Relaxed surfaces of Sr3GeO5 (P4/ncc)

Miller indices refer to the conventional cell with roughly a = 7.0 Å, c = 11.1 Å. A slab's termination, or an adsorbate's site, needn't be the most stable one. Unless it was free, the lattice is the bulk crystal's, which may come from another functional.

A (101) slab (8 Ge, 40 O and 24 Sr atoms), relaxed in r2SCAN+rVV10 with the first 30 atoms held:
72
Lattice="6.9765 0 0 0 13.1387 0 0 0 27.4514" pbc="T T F"
O 2.421 8.214 11.812
Sr 0.426 3.598 11.886
Sr 3.915 10.167 11.886
Ge 5.232 0.087 12.248
O 2.941 5.374 12.243
Sr 5.232 6.579 12.199
Ge 1.744 6.656 12.248
Sr 1.744 0.164 12.296
O 6.429 1.369 12.252
Sr 3.915 3.145 12.609
Sr 0.426 9.714 12.609
O 5.909 11.668 12.684
O 4.036 0.65 13.399
O 5.232 8.65 13.497
O 5.909 4.517 13.612
O 1.067 6.943 13.84
O 1.744 2.81 13.954
O 2.941 10.81 14.052
Sr 6.55 1.746 14.842
Sr 3.062 8.315 14.842
O 1.067 12.931 14.768
Ge 5.232 4.804 15.204
O 4.036 6.086 15.208
O 0.548 10.091 15.199
Sr 5.232 11.296 15.155
Ge 1.744 11.373 15.204
Sr 1.744 4.881 15.252
Sr 3.062 1.293 15.565
O 4.555 3.246 15.639
Sr 6.55 7.862 15.565
O 6.722 9.389 8.266
O 3.319 1.504 8.394
O 1.741 6.425 8.465
Sr 6.701 5.5 8.886
O 0.88 3.308 9.032
Sr 2.981 12.164 9.03
O 4.01 9.951 9.081
O 0.801 0.454 9.245
Sr 1.894 8.522 9.207
Ge 5.37 8.786 9.21
Ge 1.872 1.89 9.3
O 4.832 7.115 9.314
Sr 5.535 1.913 9.411
Sr 3.131 5.031 9.573
Sr 6.628 11.453 9.756
O 5.203 3.964 10.476
O 4.664 12.912 10.598
O 5.99 9.211 10.818
O 1.74 11.22 10.903
O 2.39 2.147 10.978
O 0.478 6.068 11.19
O 6.498 5.392 16.261
O 5.236 0.24 16.548
O 4.586 9.313 16.473
O 0.987 2.248 16.633
O 2.312 11.686 16.853
O 1.773 7.495 16.975
Sr 0.349 0.007 17.695
Sr 3.845 6.429 17.878
Sr 1.441 9.547 18.04
O 2.144 4.345 18.137
Ge 1.607 2.674 18.242
Sr 5.082 2.938 18.244
Ge 5.104 9.569 18.151
O 6.176 11.006 18.206
O 2.966 1.508 18.37
O 6.096 8.152 18.419
Sr 3.995 12.435 18.421
Sr 0.275 5.959 18.566
O 5.236 5.035 18.987
O 3.657 9.955 19.058
O 0.254 2.07 19.185

A (102) slab (12 Ge, 60 O and 36 Sr atoms), relaxed in r2SCAN+rVV10:
108
Lattice="6.9765 0 0 0 17.8505 0 0 0 28.8245" pbc="T T F"
Sr 3.274 5.199 8.175
O 2.619 7.374 8.192
Sr 0.214 14.125 8.175
O 0.869 16.299 8.192
O 3.351 0.348 8.292
O 0.137 9.273 8.292
Ge 1.574 8.547 8.968
Ge 1.915 17.472 8.968
Sr 4.991 8.369 9.13
Sr 5.474 17.295 9.13
O 5.417 5.822 9.318
O 5.048 14.747 9.318
O 0.779 0.913 9.447
O 2.709 9.839 9.447
O 1.844 4.107 9.52
O 1.645 13.032 9.52
Sr 6.678 2.989 9.877
Sr 3.787 11.915 9.877
Sr 3.083 2.08 10.328
Sr 0.405 11.005 10.328
O 1.049 8.002 10.588
O 2.439 16.928 10.588
O 5.2 0.974 10.926
O 5.265 9.899 10.926
Ge 5.102 5.586 11.039
Ge 5.363 14.511 11.039
O 4.558 3.922 11.088
O 5.907 12.847 11.088
Sr 1.685 5.725 11.356
Sr 1.803 14.65 11.356
O 3.957 6.84 11.516
O 6.507 15.765 11.516
Sr 0.485 0.155 11.962
Sr 3.003 9.08 11.962
O 0.47 2.805 12.124
O 3.018 11.73 12.124
O 6.354 5.785 12.269
O 4.11 14.71 12.269
Sr 6.538 8.339 12.516
Sr 3.927 17.264 12.516
O 2.836 1.613 12.89
O 0.652 10.538 12.89
Sr 5.168 2.776 13.245
Sr 5.296 11.702 13.245
Ge 1.704 2.871 13.354
Ge 1.784 11.796 13.354
O 2.426 4.463 13.49
O 1.063 13.388 13.49
O 1.705 7.519 13.669
O 1.783 16.444 13.669
O 5.93 0.373 13.873
O 4.534 9.299 13.873
Sr 3.853 6.327 14.15
Sr 6.612 15.252 14.15
Sr 0.365 5.58 14.674
Sr 3.124 14.506 14.674
O 1.046 2.608 14.951
O 2.442 11.534 14.951
O 5.193 4.388 15.155
O 5.271 13.313 15.155
O 5.914 7.444 15.334
O 4.551 16.369 15.334
Ge 5.273 0.111 15.471
Ge 5.192 9.036 15.471
Sr 1.808 0.205 15.579
Sr 1.68 9.131 15.579
O 4.14 1.369 15.934
O 6.324 10.294 15.934
Sr 3.05 3.568 16.309
Sr 0.439 12.493 16.309
O 2.866 6.122 16.555
O 0.622 15.047 16.555
O 6.506 0.177 16.7
O 3.958 9.102 16.7
Sr 6.491 2.827 16.863
Sr 3.974 11.752 16.863
O 0.469 5.067 17.309
O 3.019 13.992 17.309
Sr 5.173 6.182 17.468
Sr 5.291 15.107 17.468
O 1.069 7.985 17.737
O 2.419 16.91 17.737
Ge 1.614 6.321 17.785
Ge 1.875 15.247 17.785
O 1.777 2.008 17.898
O 1.711 10.933 17.898
O 4.537 3.905 18.236
O 5.928 12.83 18.236
Sr 3.893 0.902 18.497
Sr 6.572 9.827 18.497
Sr 3.189 8.917 18.947
Sr 0.299 17.843 18.947
O 5.332 7.8 19.304
O 5.133 16.725 19.304
O 6.197 2.068 19.378
O 4.267 10.994 19.378
O 1.929 6.085 19.506
O 1.56 15.01 19.506
Sr 1.503 3.537 19.695
Sr 1.985 12.463 19.695
Ge 5.062 3.36 19.856
Ge 5.403 12.286 19.856
O 3.625 2.634 20.533
O 6.839 11.559 20.533
O 6.107 4.533 20.633
Sr 6.762 6.707 20.649
O 4.358 13.459 20.633
Sr 3.703 15.633 20.649

A (111) slab (12 Ge, 60 O and 36 Sr atoms), relaxed in r2SCAN+rVV10 with the first 58 atoms held:
108
Lattice="9.8662 0 0 4.9331 12.1774 0 0 0 30.4842" pbc="T T F"
O 8.724 1.939 11.509
Sr 4.33 3.637 11.859
Sr 10.469 3.637 11.859
O 4.933 10.12 12.034
O 8.724 5.336 12.21
O 7.032 7.714 12.217
O 2.099 1.551 12.384
Sr 12.333 9.482 12.411
O 6.075 5.038 12.882
Sr 4.933 0.01 12.95
Sr 9.866 0.177 13.024
Ge 7.4 6.182 12.987
Ge 12.333 6.182 12.987
O 3.791 7.326 13.092
Sr 7.4 2.883 13.563
O 7.767 10.813 13.59
O 2.834 4.65 13.757
O 11.008 7.029 13.764
O 4.933 2.244 13.94
Sr 5.536 8.727 14.115
Sr 9.263 8.727 14.115
O 9.866 3.032 14.289
O 7.767 0.626 14.472
O 11.008 10.425 14.465
O 7.767 6.641 14.639
Sr 2.467 2.394 14.666
O 13.658 10.128 15.137
Sr 4.933 5.099 15.205
Ge 7.4 11.272 15.242
Ge 12.333 11.272 15.242
O 1.142 0.238 15.347
Sr 9.866 5.266 15.279
O 7.032 3.725 15.845
Sr 12.333 7.972 15.818
O 7.032 9.74 16.012
O 8.724 12.118 16.019
O 4.933 7.334 16.195
Sr 5.536 1.639 16.37
Sr 9.263 1.639 16.37
O 9.866 8.122 16.544
O 3.791 3.337 16.72
O 11.965 5.716 16.727
Sr 7.4 7.483 16.921
O 11.965 11.73 16.894
O 11.008 3.04 17.392
Ge 2.467 4.184 17.497
Ge 7.4 4.184 17.497
Sr 4.933 10.189 17.46
Sr 9.866 10.356 17.534
O 8.724 5.328 17.602
Sr 2.467 0.884 18.073
O 12.7 8.815 18.1
O 7.767 2.652 18.267
O 6.075 5.03 18.274
O 9.866 0.246 18.45
Sr 4.33 6.729 18.625
Sr 10.469 6.729 18.625
O 6.075 8.427 18.976
O 12.227 9.937 7.987
O 4.078 7.418 8.401
O 11.137 7.137 8.484
Ge 12.445 8.295 8.55
Sr 9.96 2.198 8.868
Sr 2.868 5.142 8.949
O 7.896 0.876 9.059
O 9.583 4.336 9.586
Sr 10.516 10.657 9.639
Sr 13.948 10.836 9.643
O 2.411 2.644 9.882
O 1.104 0.102 10.046
O 4.997 5.065 10.029
Sr 7.24 4.328 10.214
O 12.562 8.757 10.304
Sr 10.02 6.923 10.586
Ge 2.445 1.072 10.69
Ge 7.378 1.148 10.702
O 8.743 12.141 10.666
Sr 4.782 7.278 10.791
O 6.109 2.259 11.081
O 12.041 5.711 11.315
O 11.991 11.704 11.347
Sr 7.36 10.077 11.368
O 9.734 9.307 11.496
O 5.066 1.059 18.988
Sr 7.439 0.289 19.117
O 7.741 10.839 19.138
O 2.758 4.655 19.169
O 8.69 8.107 19.404
Sr 10.017 3.088 19.693
Ge 7.421 9.218 19.782
Ge 12.355 9.294 19.794
O 10.989 10.403 19.818
Sr 4.779 3.443 19.898
O 2.237 1.609 20.181
Sr 7.559 6.038 20.271
O 13.696 10.263 20.438
O 9.803 5.301 20.455
O 12.389 7.722 20.602
Sr 5.785 11.707 20.841
Sr 9.216 11.887 20.845
O 5.217 6.03 20.898
O 6.903 9.49 21.425
Sr 11.931 5.224 21.536
Sr 4.839 8.168 21.616
Ge 2.355 2.071 21.934
O 3.663 3.229 22
O 10.721 2.948 22.084
O 2.573 0.429 22.497

A (100) slab (8 Ge, 40 O and 24 Sr atoms), relaxed in r2SCAN+rVV10 with the first 28 atoms held:
72
Lattice="6.9765 0 0 0 11.1335 0 0 0 28.5001" pbc="T T F"
O 4.036 1.089 11.829
O 6.429 6.655 11.829
Ge 5.232 0 12.506
Sr 1.744 0.091 12.506
O 1.744 3.214 12.506
Ge 5.232 5.567 12.506
Sr 1.744 5.658 12.506
O 1.744 8.781 12.506
O 6.429 1.089 13.183
O 4.036 6.655 13.183
O 5.909 4.478 13.702
O 4.555 10.045 13.702
Sr 3.915 2.783 13.824
Sr 6.55 8.35 13.824
Sr 0.426 2.783 14.676
Sr 3.062 8.35 14.676
O 2.421 1.089 14.798
O 1.067 6.655 14.798
O 2.941 4.478 15.317
O 0.548 10.045 15.317
Ge 1.744 0 15.994
O 5.232 2.353 15.994
Sr 5.232 5.475 15.994
Ge 1.744 5.567 15.994
O 5.232 7.919 15.994
Sr 5.232 11.042 15.994
O 0.548 4.478 16.671
O 2.941 10.045 16.671
Sr 0.365 2.381 7.81
Sr 3.123 7.948 7.81
O 3.299 5.441 7.987
O 0.19 11.008 7.987
O 2.812 1.084 8.166
O 0.676 6.65 8.166
Ge 1.65 0.035 8.948
Ge 1.838 5.601 8.948
Sr 4.997 0.03 9.089
O 5.481 2.417 9.11
Sr 5.468 5.596 9.089
O 4.984 7.983 9.11
O 1.064 4.089 9.405
O 2.424 9.656 9.405
Sr 3.169 2.77 10.2
Sr 0.319 8.337 10.2
O 1.175 1.033 10.328
O 2.313 6.599 10.328
Sr 6.682 2.792 11.227
Sr 3.783 8.359 11.227
O 4.642 4.494 11.252
O 5.823 10.06 11.252
O 1.154 1.073 17.249
O 2.334 6.64 17.249
Sr 3.193 2.775 17.273
Sr 0.295 8.341 17.273
O 4.664 4.534 18.172
O 5.801 10.101 18.172
Sr 6.657 2.796 18.3
Sr 3.807 8.363 18.3
O 4.552 1.477 19.095
O 5.912 7.044 19.095
O 1.993 3.15 19.39
Sr 1.509 5.537 19.411
O 1.496 8.717 19.39
Sr 1.979 11.104 19.411
Ge 5.138 5.532 19.552
Ge 5.326 11.099 19.552
O 6.301 4.483 20.334
O 4.164 10.05 20.334
O 6.787 0.125 20.513
O 3.678 5.692 20.513
Sr 3.854 3.186 20.69
Sr 6.611 8.752 20.69

A (311) slab (20 Ge, 100 O and 60 Sr atoms), relaxed in r2SCAN+rVV10 with the first 78 atoms held:
180
Lattice="13.1387 0 0 -2.0255 19.058 0 0 0 28.4441" pbc="T T F"
O 8.777 5.403 12.028
Sr 9.27 8.64 12.04
O 4.361 2.259 12.088
Ge 2.778 8.595 12.058
Sr 8.142 12.165 12.07
Sr 1.843 18.079 12.076
Ge 8.335 18.124 12.058
Sr 1.119 11.492 12.334
O 11.341 7.433 12.515
O 11.763 10.712 12.511
O 9.797 0.576 12.75
O 5.938 5.191 12.67
O 4.489 16.536 12.683
O 1.221 8.438 12.848
Sr 9.154 2.948 12.864
O 11.925 4.327 13.009
Sr 2.132 2.275 13.128
Ge 7.495 5.845 13.14
Sr 0.849 5.89 13.122
O 3.349 12.189 13.107
O 0.201 13.644 13.093
Ge -0.087 15.374 13.14
O 7.208 7.574 13.187
O 4.06 9.029 13.173
Sr 6.56 15.328 13.158
Sr 5.277 18.943 13.152
O 8.622 16.891 13.271
O 6.188 12.781 13.432
Sr -1.746 18.27 13.416
O 12.776 1.584 13.53
O 2.92 4.682 13.597
O 1.471 16.027 13.61
O 8.785 10.506 13.769
O 9.206 13.785 13.765
Sr 6.289 9.726 13.946
Sr 5.566 3.139 14.204
Ge 12.213 3.094 14.222
Sr 4.437 6.663 14.234
Sr -0.733 9.054 14.21
Ge 4.631 12.623 14.222
Sr 11.277 12.578 14.24
O 3.048 18.959 14.192
O -1.369 15.816 14.252
Sr 10.554 5.991 14.498
O 7.637 1.931 14.679
O 8.058 5.211 14.675
O 0.785 11.035 14.847
O 0.208 18.748 14.834
O 4.068 14.133 14.914
O 10.655 2.936 15.012
Sr 3.424 16.504 15.028
O 6.196 17.884 15.173
Ge 3.791 0.343 15.304
Sr 10.283 0.388 15.286
O 0.356 3.528 15.337
O -0.356 6.688 15.271
O 9.635 8.143 15.257
Sr 2.856 9.827 15.322
Ge 9.348 9.872 15.304
Sr 1.572 13.442 15.316
Sr 9.541 15.832 15.292
O 3.504 2.072 15.351
O 4.918 11.389 15.435
O 2.484 7.279 15.597
Sr 7.689 12.769 15.581
O 7.046 15.141 15.694
O 10.905 10.526 15.775
O 10.328 18.239 15.761
O 5.08 5.005 15.933
O 5.502 8.284 15.929
Sr 2.585 4.225 16.11
Sr 8.701 3.552 16.374
Ge 0.926 7.121 16.386
Sr 7.573 7.076 16.404
O 8.066 10.314 16.416
O -0.657 13.458 16.356
Sr -0.164 16.696 16.368
Ge 6.483 16.651 16.386
O 3.114 16.389 8.084
Sr 3.919 14.154 8.417
O 0.144 15.91 8.623
O 6.06 15.432 8.696
O 1.27 8.483 8.839
Sr 2.922 6.883 8.892
Sr 1.676 10.714 8.916
Ge 1.661 16.768 8.936
O 2.361 4.564 9.004
O 6.012 12.628 9.174
O 1.132 18.453 9.174
O 12.575 3.611 9.338
Sr 2.889 1.741 9.648
O 5.254 2.781 9.604
O 5.44 6.196 9.674
Ge 6.456 14.189 9.84
Ge 0.86 4.42 9.89
O 2.379 12.947 9.926
Sr -1.086 17.653 9.953
Sr 8.782 1.039 10.121
Sr 6.97 4.584 10.084
O -0.233 11.415 10.112
Sr 0.159 13.999 10.056
Sr 4.77 16.877 10.213
O 10.461 9.819 10.278
O 0.314 5.93 10.641
Sr -0.378 8.339 10.604
O 2.118 16.197 10.586
O 10.114 2.787 10.66
O 5.946 0.1 10.893
Sr 11.062 5.077 10.878
O 2.818 9.943 10.919
Ge 11.307 11.218 10.876
Ge 5.677 1.819 11
Sr 4.749 11.664 11.023
O 10.597 12.813 11.039
O 5.036 14.362 10.951
O 7.796 14.364 10.961
O 6.933 17.83 11.033
Sr 12.372 1.845 11.076
Sr 5.684 8.021 11.123
O 1.464 3.315 11.164
O 9.863 18.332 11.179
Sr 3.837 4.693 11.277
O 3.293 7.067 11.398
O 1.684 0.313 11.516
O 7.249 2.403 11.527
O 6.656 10.155 11.574
O -0.793 15.92 11.612
Sr 9.901 15.006 11.827
Sr 3.054 14.611 12.094
Sr 0.651 1.105 16.35
Sr 6.942 0.711 16.617
O 2.472 18.855 16.832
O 10.187 5.562 16.87
O 9.594 13.314 16.917
O 2.021 15.404 16.928
O 0.411 8.65 17.046
Sr -0.132 11.024 17.167
Sr 11.159 7.696 17.321
O 2.24 12.402 17.28
O 4.955 16.442 17.265
O 6.246 2.904 17.405
Sr 12.094 4.052 17.421
Sr 4.471 13.872 17.369
Ge 11.166 13.898 17.444
O 7.884 16.945 17.411
O 9.047 1.353 17.483
O 11.807 1.354 17.493
O 0.887 5.773 17.525
Ge 5.536 4.499 17.568
Sr 5.781 10.64 17.566
O 10.897 15.617 17.551
Sr 4.083 7.378 17.84
O 3.391 9.786 17.803
O 6.729 12.93 17.784
O -0.439 18.578 17.858
O 6.382 5.898 18.166
Sr 10.048 17.898 18.232
O 3.937 4.302 18.332
Sr 8.061 14.678 18.323
Sr 3.546 1.718 18.389
Sr 9.873 11.133 18.36
O 1.325 2.77 18.518
Sr 2.765 17.122 18.491
Ge 10.387 1.528 18.604
Ge 2.845 11.297 18.554
O 11.404 9.521 18.77
O 11.589 12.936 18.84
Sr 0.816 13.976 18.796
O 4.268 12.105 19.106
O 10.831 3.088 19.27
O 0.547 16.322 19.27
O 1.344 11.153 19.44
Sr 2.028 5.003 19.528
Ge 0.018 18.007 19.508
O 2.435 7.234 19.605
Sr 0.782 8.833 19.552
O 10.783 0.285 19.748
O 1.535 18.865 19.821
Sr 12.924 1.562 20.027
O -1.435 18.385 20.36

A (211) slab (16 Ge, 80 O and 48 Sr atoms), relaxed in r2SCAN+rVV10 with the first 62 atoms held:
144
Lattice="13.1387 0 0 -5.7299 13.7283 0 0 0 27.9801" pbc="T T F"
O 5.938 6.758 11.375
O -4.354 12.179 11.623
Ge 10.36 0.613 11.737
Sr 0.849 7.519 11.712
Ge 7.495 7.477 11.737
Sr 3.868 0.571 11.762
O -1.213 5.958 11.847
Sr 9.154 4.573 11.921
Sr 6.289 11.437 11.921
O 9.797 2.213 12.182
Sr 2.132 3.951 12.288
Sr -0.733 10.815 12.288
O 2.92 6.401 12.372
O 0.785 12.871 12.604
Sr 7.302 1.594 12.688
Sr 4.437 8.458 12.688
O -0.363 3.332 12.794
Sr 0.28 0.971 13.055
Sr -2.585 7.836 13.055
O 4.918 13.314 13.129
Ge -0.926 4.931 13.239
Sr 5.566 4.973 13.214
Ge -3.791 11.796 13.239
Sr 2.856 11.754 13.264
O 8.058 7.093 13.353
O -3.504 10.081 13.465
O -2.233 12.515 13.601
O 5.073 1.774 13.713
O -0.356 8.646 13.708
O 7.637 3.856 13.874
O 2.484 9.281 13.937
O 10.655 4.9 14.044
O 5.502 10.326 14.106
O 0.356 5.536 14.272
O -5.073 12.407 14.267
O 2.233 1.666 14.38
O 3.504 4.101 14.515
O 5.08 7.088 14.628
Ge 3.791 2.386 14.741
Sr 10.283 2.427 14.716
Ge 0.926 9.25 14.741
Sr 7.573 9.208 14.766
O 8.221 0.867 14.851
Sr 2.585 6.346 14.925
Sr -0.28 13.21 14.925
O 0.363 10.85 15.186
Sr 8.701 5.723 15.292
Sr 5.837 12.587 15.292
O 12.354 1.31 15.376
O -2.92 7.78 15.608
Sr 0.733 3.367 15.692
Sr -2.132 10.231 15.692
O 3.341 11.968 15.798
Sr 6.849 2.744 16.06
O 1.213 8.223 16.133
Sr 3.984 9.608 16.06
Ge 5.643 6.704 16.243
Sr -3.868 13.61 16.219
Ge 2.778 13.568 16.243
Sr -0.849 6.662 16.268
O 4.354 2.002 16.357
O 7.201 7.424 16.605
O 2.389 5.135 8.033
O -0.405 11.977 8.13
O -0.616 4.73 8.361
O 6.374 3.342 8.528
O 5.82 6.994 8.455
O -3.309 11.472 8.582
O 3.187 0.422 8.812
Ge 0.875 5.537 8.78
O 2.713 11.07 8.782
Ge -1.91 12.5 8.832
Sr -0.181 9.621 8.9
Sr 2.649 2.795 8.988
Sr 7.405 5.559 8.968
O 0.413 7.232 9.129
Sr 4.622 12.493 9.072
Sr 5.781 9.079 9.256
Sr 8.563 2.374 9.405
O 6.595 11.45 9.428
Sr -2.019 6.44 9.599
Sr -4.833 13.302 9.573
O 9.906 4.186 9.681
Sr 3.905 6.177 9.772
Ge 5.777 3.025 10.135
Sr 0.995 12.785 10.098
O 3.518 8.522 10.163
Ge 2.833 10.109 10.231
Sr -0.831 3.242 10.325
O 1.175 4.776 10.381
Sr -3.796 10.029 10.363
O 5.971 1.328 10.531
O 9.029 0.176 10.606
O -1.448 12.23 10.564
O 11.809 0.575 10.729
O 4.228 3.654 10.671
O 8.808 6.977 10.652
O -1.7 8.905 10.71
O 1.212 10.1 10.929
O 1.563 1.749 10.972
O 7.088 3.767 11.068
O 4.024 10.954 11.239
O 7.186 9.194 11.486
O 5.953 4.988 16.494
O 9.115 3.227 16.741
O 6.051 10.414 16.912
O -1.563 12.433 17.008
O -1.212 4.081 17.051
O 1.7 5.276 17.271
O 4.331 7.205 17.328
O -4.228 10.528 17.31
O 1.33 13.606 17.251
O 9.839 0.277 17.374
O 1.448 1.952 17.416
O 7.168 12.853 17.45
Sr 3.796 4.152 17.617
O -1.175 9.405 17.599
Ge 10.306 4.072 17.75
Sr 0.831 10.939 17.655
O 9.621 5.659 17.817
Ge 7.362 11.157 17.846
Sr 12.144 1.397 17.883
Sr 9.233 8.004 18.208
O 3.232 9.995 18.299
Sr 4.833 0.88 18.407
Sr 2.019 7.742 18.381
O 6.544 2.732 18.552
Sr 4.576 11.808 18.575
Sr 7.357 5.103 18.724
Sr 8.516 1.688 18.908
O -0.413 6.95 18.852
Sr 5.734 8.622 19.013
Sr -2.649 11.386 18.992
Ge 1.91 1.682 19.148
Sr 0.181 4.56 19.08
O 2.543 0.031 19.168
O 10.425 3.111 19.198
Ge -0.875 8.645 19.2
O 3.309 2.71 19.398
O 7.318 7.188 19.526
O 6.765 10.839 19.452
O 0.616 9.452 19.619
O 0.405 2.204 19.85
O -2.389 9.046 19.948

A (213) slab (20 Ge, 100 O and 60 Sr atoms), relaxed in r2SCAN+rVV10 with the first 88 atoms held:
180
Lattice="14.876 0 0 3.2718 15.2529 0 0 0 29.6495" pbc="T T F"
O 14.077 5.683 12.19
O 11.729 7.855 12.159
O 11.54 15.088 12.219
Sr 4.213 5.283 12.277
Sr 11.652 5.283 12.277
O 14.712 9.002 12.279
O 0.831 0.547 12.397
O 15.199 11.705 12.387
O 1.466 3.866 12.486
O 15.834 15.023 12.476
O 1.953 6.569 12.594
Sr 5.013 10.288 12.596
Sr 12.451 10.288 12.596
O 5.125 0.483 12.654
O 4.936 7.716 12.714
O 2.588 9.888 12.683
Sr 2.978 1.967 12.888
Sr 10.416 1.967 12.888
O 10.026 10.6 12.861
O 7.274 11.572 12.921
Sr 6.628 2.567 12.975
Ge 8.332 10.179 13.034
Ge 15.771 10.179 13.034
Sr 14.203 2.538 13.092
O 8.904 6.436 13.127
O 4.291 12.641 13.353
O 12.374 12.503 13.908
O 4.49 3.455 14.134
Sr 14.066 7.353 14.169
Ge 8.332 14.965 14.228
Ge 15.771 14.965 14.228
Sr 6.765 7.324 14.286
O 9.391 13.572 14.341
Sr 2.978 7.924 14.374
Sr 10.416 7.924 14.374
O 6.639 14.544 14.4
O 8.457 2.175 14.548
O 10.805 0.003 14.578
O 8.269 9.408 14.607
O 11.44 3.321 14.667
Sr 4.213 14.856 14.666
Sr 11.652 14.856 14.666
O 11.928 6.025 14.775
O 15.707 10.12 14.785
O 12.563 9.343 14.864
O 16.342 13.438 14.874
O 13.557 0.889 14.982
Sr 1.742 4.608 14.984
Sr 9.18 4.608 14.984
O 5.125 10.056 15.042
O 1.664 2.036 15.102
O 14.192 4.207 15.071
O 6.754 4.92 15.249
O 4.002 5.892 15.309
Sr 2.978 11.54 15.276
Sr 10.416 11.54 15.276
Ge 5.061 4.499 15.422
Ge 12.499 4.499 15.422
Sr 6.628 12.14 15.363
O 5.632 0.756 15.516
Sr 14.203 12.11 15.481
O 15.895 6.961 15.742
O 9.102 6.823 16.296
O 4.49 13.027 16.522
Sr 10.794 1.673 16.557
Ge 5.061 9.285 16.616
Ge 12.499 9.285 16.616
Sr 3.493 1.644 16.675
O 6.119 7.891 16.729
Sr 7.144 2.244 16.762
Sr 14.582 2.244 16.762
O 3.367 8.863 16.788
O 8.457 11.747 16.936
O 4.997 3.727 16.995
O 10.805 9.576 16.966
Sr 8.38 9.176 17.054
Sr 15.818 9.176 17.054
O 11.44 12.894 17.055
O 8.656 0.345 17.163
O 12.435 4.44 17.173
O 9.291 3.663 17.253
O 13.07 7.758 17.262
O 1.853 4.376 17.43
O 13.557 10.462 17.37
Sr 9.18 14.181 17.372
Sr 16.618 14.181 17.372
O 16.54 11.609 17.49
O 14.192 13.78 17.46
O 5.49 11.051 7.991
O 12.551 11.583 8.01
Sr 12.785 13.823 8.697
Sr 15.135 11.115 8.962
O 15.379 8.844 9.26
Ge 4.437 10.804 9.322
O 9.842 10.825 9.419
Ge 11.598 11.031 9.363
Sr 7.468 11.529 9.358
O 2.689 11.028 9.53
O 10.71 14.859 9.494
Sr 2.331 3.335 9.577
Sr 6.68 4.069 9.706
O 14.883 13.509 9.715
Sr 13.696 3.971 9.873
O 15.015 2.151 9.983
O 4.675 9.127 9.959
O 12.166 9.493 9.972
O 3.251 14.606 10.007
Sr 5.11 0.395 10.123
O 15.81 5.277 10.072
Sr 12.513 0.359 10.172
O 8.407 6.19 10.215
O 9.987 0.796 10.3
O 4.444 3.888 10.313
O 2.64 1.007 10.385
Sr 13.75 7.857 10.442
Sr 2.366 8.6 10.531
O 7.999 13.475 10.487
Ge 8.274 0.632 10.641
Ge 0.894 0.658 10.631
O 5.152 11.783 10.641
O 7.199 2.05 10.657
Sr 6.276 7.676 10.74
Sr 10.003 8.573 10.68
O 12.058 12.205 10.654
O 12.43 3.077 11.492
Sr 17.49 12.709 11.478
O 7.797 9.133 11.718
Ge 8.402 5.429 11.811
Ge 15.774 5.415 11.831
Sr 10.001 12.977 11.776
O 6.656 5.026 11.94
Sr 6.089 13.533 11.968
Sr 13.688 13.502 11.999
O 9.396 4.024 12.056
O 0.726 0.187 17.594
Sr 7.304 5.931 17.681
Sr 14.582 5.962 17.65
O 6.737 14.438 17.709
Ge 4.991 14.035 17.839
Ge 12.495 14.049 17.818
Sr 3.392 6.487 17.873
O 5.596 10.331 17.932
O 12.567 1.134 18.158
Sr 10.779 6.754 18.171
Sr 7.117 11.787 18.91
O 2.923 2.16 18.993
Ge 1.847 3.579 19.009
Ge 9.227 3.553 19.018
O 16.211 7.258 18.995
O 8.241 7.681 19.008
Sr 3.391 10.891 18.969
Sr 11.028 10.863 19.118
O 5.394 5.989 19.163
Sr 14.519 11.606 19.207
O 5.678 0.323 19.336
O 7.482 3.204 19.264
O 15.01 3.415 19.35
O 4.986 13.274 19.434
Sr 5.011 3.815 19.526
Sr 12.484 3.852 19.478
O 10.142 4.858 19.642
O 12.459 14.186 19.578
O 9.982 2.06 19.667
O 16.104 9.971 19.677
O 8.718 10.337 19.69
Sr 11.302 0.24 19.776
Sr 3.441 0.141 19.943
O 13.387 5.954 19.935
Sr 7.79 0.875 20.073
O 10.704 8.435 20.119
O 2.683 4.604 20.156
O 3.552 8.639 20.23
Sr 5.925 7.935 20.291
Ge 16.671 8.433 20.286
Ge 8.956 8.66 20.328
O 12.891 10.619 20.39
Sr 13.134 8.349 20.688
Sr 15.484 5.641 20.952
O 15.718 7.88 21.639
O 7.903 8.412 21.659
